Relaxed point defects in AlLiC (F-43m)

Each is one defect in a periodic cell, named by the atoms that it adds and removes. Nearby atoms may have rearranged, and its site needn't be the most stable one. Unless it was free, the lattice is the bulk crystal's, which may come from another functional.

C in place of one Li atom (Al27C28Li26, charge -3), loosely relaxed in r2SCAN:
81
Lattice="-7.339 0 7.339 0 7.339 7.339 -7.339 7.339 0" pbc="T T T"
Li -2.366 2.443 2.439
Li -4.892 4.953 2.442
Li -7.314 7.358 2.354
Al -4.879 2.455 2.46
Al -7.333 4.92 2.456
Al -9.751 7.34 2.455
C -3.65 3.685 3.692
C -6.09 6.149 3.687
C -8.523 8.578 3.689
Al -7.33 2.451 4.91
Al -9.768 4.908 4.914
Li -7.321 4.915 4.907
Al -4.882 4.908 4.915
Li -2.432 4.902 4.901
Al -12.223 7.343 4.927
Li -9.762 7.353 4.904
Al -7.312 7.367 4.871
Li -4.86 7.365 4.945
Al -9.768 9.79 4.912
Li -7.313 9.817 4.921
Li -4.888 2.446 4.959
C -8.552 6.127 6.138
C -3.659 6.126 6.132
C -6.105 8.572 6.128
C -8.549 11.018 6.13
C -6.091 3.688 6.162
C -10.996 8.583 6.16
Al -0.138 7.207 7.193
Li -7.362 2.405 7.304
Al -9.763 2.454 7.344
Al -12.222 4.927 7.348
Li -7.353 7.332 7.308
Li -4.872 9.812 7.268
Li -9.76 4.917 7.353
Al -7.311 4.886 7.369
Li -4.86 4.938 7.355
Li -12.318 7.375 7.364
Al -9.806 7.367 7.366
Al -4.905 7.359 7.361
Li -2.499 7.366 7.353
Li -9.742 9.817 7.35
Al -7.32 9.775 7.352
Li -7.312 12.18 7.353
Al -9.763 12.254 7.365
Al -12.157 9.866 7.501
C -13.821 8.284 8.207
C -10.91 11.108 8.55
C -8.519 3.69 8.591
C -11.003 6.149 8.599
C -6.103 6.127 8.58
C -8.554 8.573 8.577
C -3.662 8.576 8.585
C -6.1 11.013 8.583
C -8.599 13.416 8.556
C -12.961 9.006 9.048
Al -9.767 4.907 9.799
Li -7.312 4.933 9.811
Li -4.862 7.284 9.807
Li -9.723 7.364 9.811
Al -7.312 7.358 9.771
Al -9.932 9.796 9.797
Li -7.395 9.811 9.796
Al -12.213 12.089 9.804
Li -9.769 12.242 9.794
Al -12.123 7.473 9.897
Al -14.519 9.857 9.856
C -8.554 6.12 11.029
C -6.098 8.578 11.021
C -8.547 11.034 11.042
C -10.983 13.464 11.044
C -10.903 8.539 11.117
C -13.47 11.099 11.106
Al -12.218 9.797 12.086
Li -7.312 7.363 12.164
Li -9.765 9.79 12.234
Li -12.225 12.246 12.239
Al -9.76 7.356 12.259
Al -14.655 12.25 12.253
C -8.601 8.553 13.419
C -13.463 13.422 13.424
C -10.977 11.04 13.475

C in place of one Li atom (Al27C28Li26, charge +2, atomic moments summing to 0.3 μB), loosely relaxed in r2SCAN:
81
Lattice="-7.339 0 7.339 0 7.339 7.339 -7.339 7.339 0" pbc="T T T"
Al -4.869 4.886 0.021
Li -2.406 2.435 2.43
Li -4.902 4.827 2.447
Al -2.466 4.882 2.424
Li -7.311 7.42 2.368
Al -7.34 4.894 2.462
Al -4.907 7.22 2.47
Al -9.786 7.342 2.477
C -3.669 3.658 3.666
C -6.113 6.108 3.675
C -8.54 8.568 3.673
Li -4.902 2.456 4.817
Li -2.474 4.81 4.798
Al -4.871 0.02 4.889
Al -2.465 2.425 4.888
Al -7.339 2.461 4.895
Li -7.345 4.902 4.894
Al -4.905 4.893 4.894
Al -0.042 4.938 4.939
Li -9.769 7.322 4.893
Al -7.33 7.344 4.879
Li -4.843 7.411 4.871
Li -7.39 9.803 4.936
Al -2.244 7.137 5.086
C -6.116 3.671 6.114
C -8.562 6.117 6.122
C -3.681 6.123 6.121
C -11.016 8.572 6.121
C -6.113 8.569 6.106
C -8.576 11.002 6.138
Al -2.238 5.088 7.139
Al -0.191 7.136 7.142
Al -4.913 2.467 7.225
Al -9.791 2.484 7.348
Li -9.769 4.914 7.313
Al -7.326 4.881 7.344
Li -7.357 7.321 7.312
Al -4.928 7.348 7.349
Al -9.795 7.351 7.343
Li -4.884 9.778 7.289
Li -7.319 2.38 7.41
Li -4.828 4.876 7.408
Li -12.283 7.359 7.357
Li -2.533 7.431 7.41
Li -9.807 9.841 7.359
Al -7.33 9.762 7.36
Li -7.249 12.142 7.361
C -8.543 3.67 8.573
C -11.017 6.116 8.576
C -6.114 6.099 8.572
C -8.561 8.573 8.576
C -3.673 8.566 8.575
C -6.102 10.997 8.571
C -8.564 13.457 8.582
C -13.124 8.828 8.837
C -11.272 10.677 8.838
C -11.929 9.483 9.489
Li -9.865 12.205 9.708
Li -7.392 4.948 9.792
Li -4.879 7.3 9.77
Li -9.797 7.352 9.808
Al -7.326 7.36 9.763
Al -9.666 9.802 9.809
Li -7.273 9.796 9.786
Al -4.867 9.761 9.762
Al -14.625 9.899 9.898
Al -12.344 12.18 9.899
C -11.27 8.824 10.687
C -8.581 6.135 11.012
C -6.103 8.562 11.005
C -8.553 11.006 11.014
C -11.013 13.434 11.012
C -13.565 11.121 11.124
Li -7.257 7.37 12.139
Li -9.857 9.736 12.208
Al -12.341 9.897 12.182
Al -9.79 12.224 12.219
Li -12.248 12.286 12.277
C -11.014 11.008 13.444
C -8.569 8.575 13.459
C -13.447 13.47 13.477

C in place of one Li atom (Al27C28Li26, charge -2, atomic moments summing to 0.6 μB), loosely relaxed in r2SCAN:
81
Lattice="-7.339 0 7.339 0 7.339 7.339 -7.339 7.339 0" pbc="T T T"
Al -4.887 2.451 2.44
Li -2.387 2.451 2.442
Li -4.887 4.95 2.442
Al -2.47 0.007 2.468
Al -7.332 4.869 2.467
Li -7.474 7.204 2.583
C -3.649 3.692 3.671
C -6.103 6.126 3.735
C -8.554 8.577 3.732
Al -7.325 2.468 4.915
Li -4.884 2.452 4.852
Al -9.775 4.902 4.908
Li -7.327 4.917 4.901
Al -4.885 4.916 4.895
Li -2.437 4.9 4.89
Li -9.76 7.349 4.9
Al -12.209 7.351 4.916
Al -7.323 7.353 4.946
Li -4.872 7.354 4.916
Al -9.761 9.79 4.894
Li -7.323 9.805 4.915
C -6.07 3.703 6.094
C -8.555 6.121 6.147
C -3.648 6.143 6.124
C -10.969 8.608 6.095
C -6.103 8.574 6.146
C -8.532 11.03 6.125
Al -9.717 2.467 7.346
Al -4.647 2.692 7.276
Li -9.761 4.916 7.343
Al -12.209 4.965 7.346
Li -4.859 5.016 7.345
Li -2.496 7.372 7.349
Li -9.663 9.816 7.342
Li -4.847 9.832 7.287
Li -7.304 12.181 7.35
Al -9.739 12.277 7.349
Al -7.46 14.554 7.349
Li -7.158 2.364 7.397
Al -7.309 4.864 7.357
Li -7.357 7.318 7.352
Al -9.811 7.367 7.356
Al -4.902 7.381 7.358
Li -12.313 7.524 7.399
Al -7.297 9.775 7.358
C -10.867 11.151 8.516
C -8.521 3.666 8.577
C -6.11 6.111 8.579
C -11.011 6.157 8.578
C -8.566 8.567 8.578
C -3.663 8.574 8.583
C -12.87 9.172 8.638
C -6.102 11.015 8.583
C -8.597 13.417 8.582
C -13.84 8.16 8.708
Al -9.771 4.906 9.787
Li -7.318 4.885 9.795
Al -7.339 7.337 9.793
Li -4.897 7.261 9.802
Al -12.257 7.449 9.82
Li -9.794 7.36 9.794
Al -14.56 9.763 9.818
Al -9.962 9.799 9.765
Li -7.413 9.78 9.801
Al -12.218 12.049 9.766
Li -9.764 12.253 9.788
C -8.554 6.122 11.026
C -6.109 8.568 11.017
C -8.563 11.016 11.044
C -10.999 13.453 11.044
C -10.989 8.542 11.072
C -13.474 11.026 11.078
Al -12.217 9.8 12.135
Al -9.771 7.349 12.25
Li -7.313 7.364 12.228
Li -9.771 9.785 12.217
Al -14.668 12.246 12.25
Li -12.231 12.246 12.218
C -8.544 8.56 13.467
C -10.982 11.036 13.468
C -13.455 13.477 13.465

C in place of one Al atom (Al26C28Li27, charge +1), loosely relaxed in r2SCAN:
81
Lattice="-7.339 0 7.339 0 7.339 7.339 -7.339 7.339 0" pbc="T T T"
Al -2.498 2.512 0.14
Li -7.369 7.282 2.155
Li -4.936 4.814 2.388
Li -2.5 2.386 2.502
Al -0.125 2.508 2.488
Al -2.475 4.875 2.477
Al -4.791 7.151 2.545
C -6.121 6.111 3.642
C -3.667 3.654 3.677
C -8.567 8.546 3.653
Li -4.824 2.383 4.826
Al -7.199 2.514 4.836
Al -2.56 7.14 4.775
Al -7.353 7.352 4.836
Li -2.393 4.806 4.933
Li -7.332 4.924 4.873
Al -4.859 4.879 4.859
Li -9.795 7.316 4.869
Li -4.957 7.324 4.941
Al -4.886 9.736 4.89
Al -9.766 9.762 4.912
Li -7.328 9.753 4.897
Al -7.276 12.18 4.921
C -6.072 3.744 6.082
C -8.573 6.144 6.109
C -3.632 6.111 6.131
C -11.029 8.545 6.115
C -6.105 8.565 6.114
C -8.557 10.99 6.124
Al -4.848 2.509 7.215
C -7.324 0.977 7.33
Li -7.349 2.858 7.33
Li -9.792 4.923 7.337
Li -4.88 4.923 7.323
Al -7.336 5.082 7.341
Li -12.5 7.295 7.298
Al -9.84 7.35 7.322
Li -7.34 7.458 7.329
Li -9.766 9.752 7.34
Li -4.913 9.757 7.323
Al -7.336 9.887 7.337
Al -4.917 12.187 7.284
Li -7.346 12.741 7.336
Li -2.154 7.275 7.357
Al -4.833 7.353 7.353
Al -9.757 12.178 7.408
C -13.729 8.677 8.29
C -8.602 3.74 8.612
C -11.037 6.106 8.564
C -6.103 6.141 8.581
C -3.647 8.543 8.577
C -8.572 8.561 8.58
C -11.06 10.927 8.563
C -6.116 10.989 8.567
C -8.696 13.29 8.711
Li -9.725 7.313 9.708
Li -12.301 9.701 9.71
Li -7.347 9.754 9.748
Li -7.347 4.922 9.785
Li -4.88 7.317 9.784
Al -7.323 7.35 9.843
Al -9.792 9.731 9.794
Al -4.907 9.762 9.772
Li -9.851 12.133 9.842
Al -12.249 12.193 9.767
Al -7.399 12.185 9.761
Al -9.793 14.57 9.795
C -8.554 6.106 11.046
C -11.01 8.49 11.014
C -6.105 8.541 11.034
C -13.457 10.933 10.967
C -11.007 13.401 11.015
C -8.557 10.93 11.067
Li -12.164 12.136 12.153
Al -9.767 12.193 12.249
Al -12.215 14.572 12.218
Li -9.709 9.69 12.3
Li -7.312 7.289 12.499
C -13.309 13.293 13.32
C -10.959 10.934 13.465
C -8.273 8.665 13.747

Li in place of one C atom (Al27C26Li28, charge +1, atomic moments summing to 0.9 μB), loosely relaxed in r2SCAN:
81
Lattice="-7.339 0 7.339 0 7.339 7.339 -7.339 7.339 0" pbc="T T T"
Li -2.512 2.453 2.424
Li -4.896 4.834 2.425
Al -0.151 2.632 2.601
Al -4.728 7.194 2.598
Li -7.417 7.258 2.58
C -3.678 3.671 3.675
C -6.114 6.094 3.706
C -8.586 8.574 3.701
Li -4.905 2.442 4.829
Al -2.458 2.456 4.897
Al -9.79 4.897 4.893
Li -7.348 4.895 4.884
Al -4.895 4.889 4.898
Li -2.453 4.896 4.865
Al -0.009 4.897 4.889
Li -9.791 7.338 4.883
Al -7.341 7.343 4.937
Al -2.452 7.337 4.889
Li -4.907 7.352 4.946
Li -7.334 9.78 4.947
Al -4.896 9.79 4.906
C -6.124 3.686 6.103
C -8.569 6.118 6.125
C -3.678 6.119 6.123
C -11.003 8.564 6.103
C -6.122 8.565 6.138
C -8.568 11.01 6.123
Al -0.138 7.205 7.111
Al -4.819 2.533 7.219
Li -7.369 2.465 7.312
Li -9.789 4.899 7.336
Al -7.348 4.9 7.338
Li -4.91 4.934 7.334
Al -2.453 4.895 7.31
Li -12.23 7.317 7.316
Al -9.79 7.338 7.338
Li -7.353 7.335 7.334
Li -2.511 7.363 7.332
Li -9.756 9.777 7.334
Li -4.897 9.79 7.326
Al -2.459 9.794 7.337
Li -7.324 12.173 7.333
Al -4.893 12.228 7.337
Al -4.913 7.349 7.353
Al -7.339 9.774 7.354
C -8.595 3.704 8.574
C -10.988 6.09 8.574
C -6.12 6.126 8.566
C -8.564 8.567 8.565
C -3.684 8.567 8.566
C -11.012 11.016 8.562
C -6.121 11.002 8.566
C -8.552 13.473 8.555
Li -13.619 8.419 8.7
Al -9.79 4.898 9.781
Al -4.903 4.901 9.788
Li -7.342 4.973 9.762
Li -9.72 7.346 9.763
Li -4.898 7.335 9.777
Al -7.328 7.36 9.76
Al -2.474 7.36 9.783
Li -12.24 9.791 9.82
Al -9.789 9.784 9.787
Li -7.353 9.788 9.777
Al -4.914 9.772 9.773
Li -9.784 12.242 9.784
Al -7.327 12.21 9.785
C -8.568 6.12 11.009
C -10.986 8.556 11.041
C -6.121 8.566 11.002
C -13.468 11.044 11.043
C -8.568 11.014 11.008
C -11.011 13.459 11.007
Li -7.337 7.351 12.118
Al -4.898 7.34 12.222
Li -9.79 9.79 12.218
Al -7.345 9.79 12.222
Li -12.238 12.237 12.219
C -8.596 8.561 13.419
C -13.464 13.427 13.418
C -11.012 11.014 13.46

Li in place of one C atom (Al27C26Li28, charge -1, atomic moments summing to 1 μB), loosely relaxed in r2SCAN:
81
Lattice="-7.339 0 7.339 0 7.339 7.339 -7.339 7.339 0" pbc="T T T"
Li -2.48 2.451 2.432
Li -4.887 4.853 2.432
Al -0.099 2.553 2.5
Al -7.334 4.899 2.45
Al -4.793 7.23 2.5
Al -9.776 7.342 2.451
Li -7.345 7.326 2.456
C -3.671 3.666 3.678
C -6.11 6.078 3.714
C -8.595 8.568 3.714
Li -4.896 2.44 4.841
Al -7.339 2.448 4.906
Al -9.784 4.893 4.899
Li -7.332 4.891 4.885
Al -4.901 4.892 4.893
Li -2.445 4.892 4.873
Al -12.229 7.336 4.906
Li -9.787 7.344 4.885
Al -7.339 7.337 4.886
Li -4.896 7.343 4.901
Al -9.784 9.778 4.894
Li -7.333 9.781 4.901
C -6.109 3.695 6.089
C -8.56 6.117 6.118
C -3.67 6.116 6.124
C -10.985 8.569 6.09
C -6.115 8.562 6.127
C -8.56 11.007 6.124
Al -9.774 2.457 7.341
Li -7.36 2.471 7.338
Al -4.802 2.544 7.252
Al -12.22 4.902 7.34
Li -9.784 4.892 7.331
Al -7.348 4.884 7.34
Li -4.903 4.931 7.336
Al -0.085 7.244 7.257
Li -12.209 7.313 7.338
Al -9.794 7.326 7.341
Li -7.344 7.333 7.321
Al -4.899 7.347 7.343
Li -2.478 7.35 7.335
Li -9.749 9.773 7.335
Al -7.33 9.777 7.344
Li -4.886 9.791 7.321
Al -9.784 12.232 7.342
Li -7.327 12.194 7.335
C -8.613 3.725 8.572
C -10.955 6.06 8.572
C -6.116 6.122 8.568
Li -13.449 8.566 8.582
C -8.557 8.56 8.568
C -3.673 8.563 8.568
C -10.977 11.041 8.565
C -6.113 11.002 8.567
C -8.591 13.421 8.565
Al -9.784 4.892 9.772
Li -7.342 4.93 9.771
Li -9.751 7.334 9.771
Al -7.329 7.347 9.778
Li -4.883 7.33 9.782
Li -12.222 9.799 9.797
Al -9.792 9.781 9.79
Li -7.347 9.793 9.782
Al -4.901 9.775 9.778
Al -12.235 12.225 9.789
Li -9.784 12.231 9.781
C -8.558 6.119 11.017
C -6.115 8.561 11.009
C -8.563 11.009 11.019
C -11.006 13.453 11.019
C -10.974 8.555 11.053
C -13.459 11.046 11.053
Al -9.785 7.345 12.233
Li -7.334 7.343 12.184
Al -12.23 9.785 12.226
Li -9.782 9.78 12.224
Al -14.668 12.232 12.232
Li -12.236 12.233 12.224
C -8.583 8.555 13.429
C -13.459 13.428 13.428
C -11.008 11.007 13.457

Li in place of one C atom (Al27C26Li28, charge -3), relaxed in r2SCAN:
81
Lattice="-7.339 0 7.339 0 7.339 7.339 -7.339 7.339 0" pbc="T T T"
Li -2.441 2.447 2.435
Li -4.89 4.887 2.436
Al -0.025 2.492 2.512
Al -7.335 4.909 2.454
Al -9.762 7.34 2.455
Li -7.338 7.329 2.45
Al -4.866 7.292 2.513
C -3.668 3.67 3.674
C -6.108 6.058 3.727
C -8.609 8.567 3.725
Li -4.895 2.442 4.852
Al -7.343 2.452 4.908
Al -9.785 4.893 4.897
Li -7.336 4.895 4.887
Al -4.911 4.889 4.896
Li -2.445 4.892 4.882
Al -12.226 7.332 4.909
Li -9.781 7.342 4.887
Al -7.335 7.339 4.873
Li -4.891 7.337 4.9
Al -9.787 9.768 4.895
Li -7.338 9.787 4.899
C -6.12 3.715 6.073
C -8.565 6.111 6.121
C -3.668 6.118 6.125
C -10.97 8.561 6.075
C -6.115 8.562 6.126
C -8.561 11.006 6.125
Li -7.333 2.445 7.326
Al -9.759 2.451 7.341
Al -4.844 2.517 7.262
Al -12.226 4.916 7.34
Li -9.784 4.893 7.336
Al -7.342 4.87 7.34
Li -4.898 4.915 7.33
Li -12.233 7.339 7.328
Al -9.809 7.334 7.34
Li -7.345 7.33 7.316
Al -4.894 7.343 7.338
Li -2.454 7.344 7.329
Al -0.044 7.268 7.264
Li -9.774 9.78 7.33
Al -7.335 9.78 7.338
Li -4.883 9.793 7.315
Al -9.784 12.232 7.35
Li -7.333 12.208 7.33
C -8.603 3.714 8.575
C -10.965 6.071 8.575
C -6.115 6.122 8.568
Li -13.452 8.563 8.561
C -8.56 8.565 8.568
C -3.67 8.558 8.568
C -6.114 11.001 8.568
C -10.968 11.069 8.567
C -8.6 13.394 8.568
Al -9.784 4.893 9.767
Li -7.341 4.898 9.775
Li -9.79 7.338 9.773
Al -7.338 7.339 9.78
Li -4.884 7.331 9.783
Li -12.229 9.794 9.79
Al -9.806 9.784 9.795
Li -7.346 9.792 9.781
Al -4.892 9.784 9.78
Al -12.234 12.215 9.792
Li -9.784 12.232 9.778
C -8.562 6.116 11.014
C -6.116 8.561 11.008
C -8.566 11.01 11.018
C -11.003 13.453 11.017
C -10.959 8.556 11.064
C -13.46 11.065 11.066
Li -7.335 7.342 12.193
Al -9.782 7.356 12.234
Al -12.233 9.784 12.213
Li -9.788 9.782 12.228
Al -14.658 12.234 12.234
Li -12.233 12.229 12.226
C -8.598 8.562 13.414
C -13.448 13.408 13.412
C -11.003 11.012 13.461

Li in place of one C atom (Al27C26Li28, charge +2, atomic moments summing to 0.3 μB), relaxed in r2SCAN:
81
Lattice="-7.339 0 7.339 0 7.339 7.339 -7.339 7.339 0" pbc="T T T"
Li -7.323 7.347 2.306
Li -2.539 2.444 2.392
Li -4.894 4.796 2.393
Al -0.196 2.65 2.476
Al -4.696 7.136 2.474
C -3.67 3.668 3.647
Li -6.116 8.564 3.637
C -6.11 6.148 3.66
C -8.526 8.568 3.655
Li -4.899 2.439 4.785
Li -7.331 4.856 4.848
Li -2.445 4.892 4.842
Li -9.818 7.344 4.849
Al -2.447 2.467 4.87
Al -4.872 4.89 4.871
Al -7.409 7.264 4.936
Li -4.871 7.316 4.946
Li -7.359 9.807 4.948
C -6.109 3.67 6.086
C -8.575 6.101 6.099
C -3.667 6.113 6.097
C -11.01 8.569 6.089
C -6.115 8.562 6.074
C -8.562 11.01 6.097
Al -4.765 2.577 7.161
Al -0.125 7.207 7.161
Li -9.784 4.893 7.304
Al -7.344 4.881 7.313
Al -2.445 4.892 7.285
Li -4.908 4.953 7.307
Al -9.795 7.331 7.312
Li -7.35 7.327 7.325
Al -4.905 7.352 7.332
Li -2.505 7.354 7.306
Li -9.723 9.77 7.305
Al -7.324 9.771 7.333
Li -4.879 9.795 7.325
Li -7.322 12.169 7.306
Li -7.288 2.403 7.364
Li -12.279 7.38 7.362
C -8.602 3.711 8.528
C -10.966 6.075 8.528
C -6.115 6.123 8.54
C -8.556 8.561 8.54
C -3.674 8.562 8.54
C -11.008 11.007 8.518
C -6.114 11.001 8.54
C -8.56 13.456 8.518
Li -12.247 9.778 9.644
Li -7.336 4.99 9.732
Li -9.691 7.34 9.732
Al -7.31 7.368 9.744
Al -4.92 9.756 9.745
Al -9.784 4.893 9.759
Al -4.894 4.89 9.751
Li -4.876 7.323 9.761
Al -2.441 7.341 9.751
Al -9.788 9.782 9.75
Li -7.354 9.801 9.762
Li -9.784 12.231 9.753
Al -7.335 12.234 9.751
C -8.56 6.117 10.986
C -11.042 8.555 10.993
C -6.115 8.561 10.981
C -13.458 10.976 11
C -8.562 11.009 10.987
C -11.006 13.453 10.987
Li -7.331 7.345 12.125
Al -7.357 4.895 12.209
Al -9.783 7.317 12.21
Al -4.902 7.348 12.213
Li -9.75 9.779 12.187
Al -7.327 9.775 12.214
Al -9.784 12.232 12.205
Li -12.237 12.267 12.188
Al -12.158 9.859 12.275
C -8.558 8.555 13.428
C -10.992 11.023 13.438
C -13.46 13.453 13.424
Al -9.773 9.792 14.652
Al -12.224 12.243 14.652

Li in place of one C atom (Al27C26Li28, charge -2, atomic moments summing to 0.5 μB), loosely relaxed in r2SCAN:
81
Lattice="-7.339 0 7.339 0 7.339 7.339 -7.339 7.339 0" pbc="T T T"
Li -2.453 2.45 2.436
Li -4.887 4.883 2.434
Al -0.048 2.498 2.529
Al -7.333 4.911 2.453
Al -9.766 7.343 2.456
Li -7.326 7.347 2.469
Al -4.843 7.286 2.529
C -3.669 3.669 3.674
C -6.115 6.062 3.728
C -8.613 8.562 3.73
Li -4.895 2.441 4.838
Al -7.339 2.449 4.907
Al -9.784 4.893 4.897
Li -7.335 4.892 4.888
Al -4.909 4.89 4.89
Li -2.445 4.892 4.872
Al -12.229 7.335 4.907
Li -9.786 7.34 4.89
Al -7.339 7.339 4.878
Li -4.892 7.339 4.906
Al -9.787 9.77 4.892
Li -7.337 9.784 4.906
C -6.111 3.705 6.072
C -8.564 6.112 6.122
C -3.669 6.116 6.127
C -10.974 8.567 6.075
C -6.115 8.562 6.129
C -8.561 11.008 6.126
Al -4.851 2.494 7.237
Al -9.764 2.455 7.342
Li -7.347 2.454 7.323
Al -12.222 4.913 7.34
Li -9.784 4.892 7.336
Al -7.346 4.872 7.34
Li -4.9 4.91 7.333
Li -12.221 7.33 7.324
Al -9.804 7.329 7.341
Li -7.346 7.329 7.317
Al -4.895 7.343 7.345
Li -2.458 7.349 7.333
Li -9.771 9.774 7.334
Al -7.335 9.781 7.345
Li -4.884 9.794 7.317
Al -9.784 12.232 7.345
Li -7.329 12.214 7.333
C -8.602 3.714 8.576
C -10.966 6.071 8.576
C -6.116 6.117 8.567
Li -13.453 8.562 8.577
C -8.561 8.56 8.568
C -3.669 8.563 8.567
C -10.984 11.036 8.563
C -6.114 11.006 8.566
C -8.584 13.427 8.563
Al -9.784 4.893 9.767
Li -7.342 4.902 9.774
Li -9.777 7.334 9.774
Al -7.336 7.34 9.774
Li -4.883 7.329 9.781
Li -12.241 9.776 9.809
Al -9.803 9.78 9.795
Li -7.346 9.794 9.78
Al -4.893 9.783 9.774
Al -12.235 12.212 9.792
Li -9.784 12.231 9.775
C -8.56 6.116 11.013
C -6.115 8.561 11.002
C -8.564 11.011 11.014
C -11.005 13.452 11.014
C -10.955 8.561 11.069
C -13.453 11.061 11.067
Li -7.334 7.343 12.178
Al -9.782 7.354 12.231
Al -12.229 9.785 12.218
Li -9.782 9.783 12.229
Al -14.66 12.234 12.229
Li -12.232 12.232 12.227
C -8.594 8.557 13.414
C -13.458 13.419 13.411
C -11.004 11.012 13.46
Al -7.378 7.291 14.577

Al in place of one C atom (Al28C26Li27, charge -1), relaxed in r2SCAN:
81
Lattice="-7.339 0 7.339 0 7.339 7.339 -7.339 7.339 0" pbc="T T T"
Li -2.483 2.444 2.431
Li -4.894 4.853 2.431
Al -7.34 4.888 2.451
Al -9.788 7.336 2.451
Li -7.397 7.279 2.492
Al -0.116 2.566 2.57
Al -4.774 7.219 2.57
C -3.671 3.667 3.675
C -6.109 6.067 3.722
C -8.608 8.567 3.724
Li -4.896 2.441 4.839
Al -9.784 4.893 4.894
Li -7.335 4.893 4.884
Al -4.905 4.892 4.894
Li -2.445 4.892 4.884
Li -9.784 7.342 4.883
Al -7.34 7.336 4.895
Li -4.896 7.343 4.926
Al -9.785 9.772 4.894
Li -7.334 9.781 4.925
C -6.112 3.716 6.075
C -8.562 6.115 6.122
C -3.67 6.118 6.126
C -10.962 8.565 6.074
C -6.115 8.562 6.132
C -8.559 11.006 6.126
Al -4.77 2.571 7.218
Al -0.12 7.214 7.218
Al -9.785 2.45 7.338
Li -7.39 2.499 7.271
Al -12.228 4.891 7.338
Li -9.784 4.893 7.334
Al -7.341 4.894 7.338
Li -4.898 4.938 7.332
Li -12.177 7.285 7.273
Al -9.783 7.335 7.337
Li -7.342 7.334 7.323
Al -4.899 7.345 7.346
Li -2.489 7.346 7.331
Li -9.74 9.778 7.332
Al -7.331 9.778 7.346
Li -4.887 9.789 7.323
Li -7.332 12.185 7.333
Al -9.784 12.232 7.356
C -8.605 3.716 8.576
C -10.963 6.07 8.576
C -6.115 6.125 8.569
Al -13.454 8.562 8.564
C -8.552 8.562 8.569
C -3.677 8.561 8.569
C -6.115 10.998 8.569
C -10.961 11.06 8.568
C -8.608 13.402 8.568
Al -9.784 4.892 9.775
Li -7.336 4.932 9.77
Li -9.746 7.341 9.77
Al -7.332 7.344 9.779
Li -4.888 7.335 9.778
Li -12.171 9.843 9.831
Al -9.78 9.788 9.791
Li -7.341 9.788 9.777
Al -4.897 9.779 9.779
Al -12.229 12.235 9.789
Li -9.784 12.231 9.771
C -8.559 6.118 11.014
C -6.115 8.562 11.005
C -8.562 11.008 11.016
C -11.007 13.454 11.016
C -10.961 8.556 11.062
C -13.46 11.056 11.061
Li -7.334 7.343 12.178
Al -9.783 7.352 12.233
Al -12.228 9.788 12.235
Li -9.785 9.781 12.223
Al -7.341 9.788 12.227
Al -14.663 12.232 12.233
Li -12.233 12.231 12.222
Al -12.228 14.674 12.228
C -8.606 8.559 13.413
C -13.456 13.407 13.414
C -11.007 11.009 13.461
